Relaxed surfaces of NiGe (Pnma)

Miller indices refer to the conventional cell with roughly a = 5.3 Å, b = 3.4 Å, c = 5.8 Å. A slab's termination, or an adsorbate's site, needn't be the most stable one. Unless it was free, the lattice is the bulk crystal's, which may come from another functional.

A (011) slab with H added as an adsorbate (12 Ge, 1 H and 12 Ni atoms), relaxed in RPBE with the first 14 atoms held:
25
Lattice="5.4145 0 0 0 6.8661 0 0 0 22.088" pbc="T T F"
Ge 3.672 0.695 5.829
Ge 4.45 4.128 5.829
Ni 5.383 2.079 6.753
Ni 2.739 5.512 6.753
Ni 2.78 2.752 6.95
Ni 5.342 6.185 6.95
Ge 1.683 0.718 7.699
Ge 1.025 4.151 7.699
Ge 4.341 2.528 8.821
Ge 3.781 5.961 8.821
Ni 0.035 0.537 9.644
Ni 2.673 3.97 9.644
Ni 2.742 1.079 9.944
Ni 5.38 4.512 9.944
Ge 1.08 2.524 10.743
Ge 1.642 5.951 10.746
Ge 4.376 0.921 11.915
Ge 3.692 4.338 11.894
Ni 0.055 5.736 12.588
Ni 2.606 2.315 12.677
Ni 0.023 2.994 12.786
Ni 2.67 6.396 12.828
Ge 0.979 0.903 13.751
Ge 1.705 4.375 13.753
H 0.487 0.915 15.236

A (011) slab with H added as an adsorbate (12 Ge, 1 H and 12 Ni atoms), relaxed in RPBE with the first 14 atoms held:
25
Lattice="5.4145 0 0 0 6.8661 0 0 0 22.088" pbc="T T F"
Ge 3.672 0.695 5.829
Ge 4.45 4.128 5.829
Ni 5.383 2.079 6.753
Ni 2.739 5.512 6.753
Ni 2.78 2.752 6.95
Ni 5.342 6.185 6.95
Ge 1.683 0.718 7.699
Ge 1.025 4.151 7.699
Ge 4.341 2.528 8.821
Ge 3.781 5.961 8.821
Ni 0.035 0.537 9.644
Ni 2.673 3.97 9.644
Ni 2.742 1.079 9.944
Ni 5.38 4.512 9.944
Ge 1.081 2.532 10.797
Ge 1.611 5.956 10.799
Ge 3.739 4.314 11.816
Ge 4.422 0.882 11.917
Ni 2.667 2.288 12.633
Ni 0.073 5.692 12.718
Ni 2.703 6.374 12.832
Ni 0.058 2.999 12.896
Ge 1.016 0.91 13.753
H 0.007 4.399 13.821
Ge 2.009 4.298 13.967

A (011) slab with O added as an adsorbate (12 Ge, 12 Ni and 1 O atoms), relaxed in RPBE with the first 14 atoms held:
25
Lattice="5.4145 0 0 0 6.8661 0 0 0 22.088" pbc="T T F"
Ge 3.672 0.695 5.829
Ge 4.45 4.128 5.829
Ni 5.383 2.079 6.753
Ni 2.739 5.512 6.753
Ni 2.78 2.752 6.95
Ni 5.342 6.185 6.95
Ge 1.683 0.718 7.699
Ge 1.025 4.151 7.699
Ge 4.341 2.528 8.821
Ge 3.781 5.961 8.821
Ni 0.035 0.537 9.644
Ni 2.673 3.97 9.644
Ni 2.742 1.079 9.944
Ni 5.38 4.512 9.944
Ge 1.084 2.522 10.815
Ge 1.581 5.977 10.847
Ge 3.747 4.317 11.796
Ge 4.41 0.879 11.908
Ni 2.683 2.33 12.701
Ni 0.056 5.756 12.803
Ni 0.027 2.897 12.891
Ni 2.742 6.325 12.876
Ge 1.082 0.891 13.72
Ge 2.087 4.309 14.134
O 0.221 4.339 14.178

A (011) slab with O added as an adsorbate (12 Ge, 12 Ni and 1 O atoms), relaxed in RPBE with the first 14 atoms held:
25
Lattice="5.4145 0 0 0 6.8661 0 0 0 22.088" pbc="T T F"
Ge 3.672 0.695 5.829
Ge 4.45 4.128 5.829
Ni 5.383 2.079 6.753
Ni 2.739 5.512 6.753
Ni 2.78 2.752 6.95
Ni 5.342 6.185 6.95
Ge 1.683 0.718 7.699
Ge 1.025 4.151 7.699
Ge 4.341 2.528 8.821
Ge 3.781 5.961 8.821
Ni 0.035 0.537 9.644
Ni 2.673 3.97 9.644
Ni 2.742 1.079 9.944
Ni 5.38 4.512 9.944
Ge 1.049 2.52 10.807
Ge 1.642 5.953 10.769
Ge 4.399 0.86 11.835
Ge 3.772 4.326 11.893
Ni 2.661 2.289 12.575
Ni 0.097 5.742 12.678
Ni 5.387 2.917 12.933
Ni 2.707 6.36 12.856
Ge 1.764 4.288 13.691
Ge 1.116 0.885 13.832
O 5.402 1.886 14.717

A (011) slab (12 Ge and 12 Ni atoms), relaxed in RPBE with the first 14 atoms held:
24
Lattice="5.4145 0 0 0 6.8661 0 0 0 22.088" pbc="T T F"
Ge 3.672 0.695 5.829
Ge 4.45 4.128 5.829
Ni 5.383 2.079 6.753
Ni 2.739 5.512 6.753
Ni 2.78 2.752 6.95
Ni 5.342 6.185 6.95
Ge 1.683 0.718 7.699
Ge 1.025 4.151 7.699
Ge 4.341 2.528 8.821
Ge 3.781 5.961 8.821
Ni 0.035 0.537 9.644
Ni 2.673 3.97 9.644
Ni 2.742 1.079 9.944
Ni 5.38 4.512 9.944
Ge 1.075 2.521 10.765
Ge 1.632 5.955 10.765
Ge 4.391 0.898 11.888
Ge 3.73 4.332 11.888
Ni 2.633 2.294 12.638
Ni 0.074 5.726 12.635
Ni 0.031 2.971 12.83
Ni 2.675 6.403 12.831
Ge 0.964 0.918 13.76
Ge 1.742 4.351 13.763
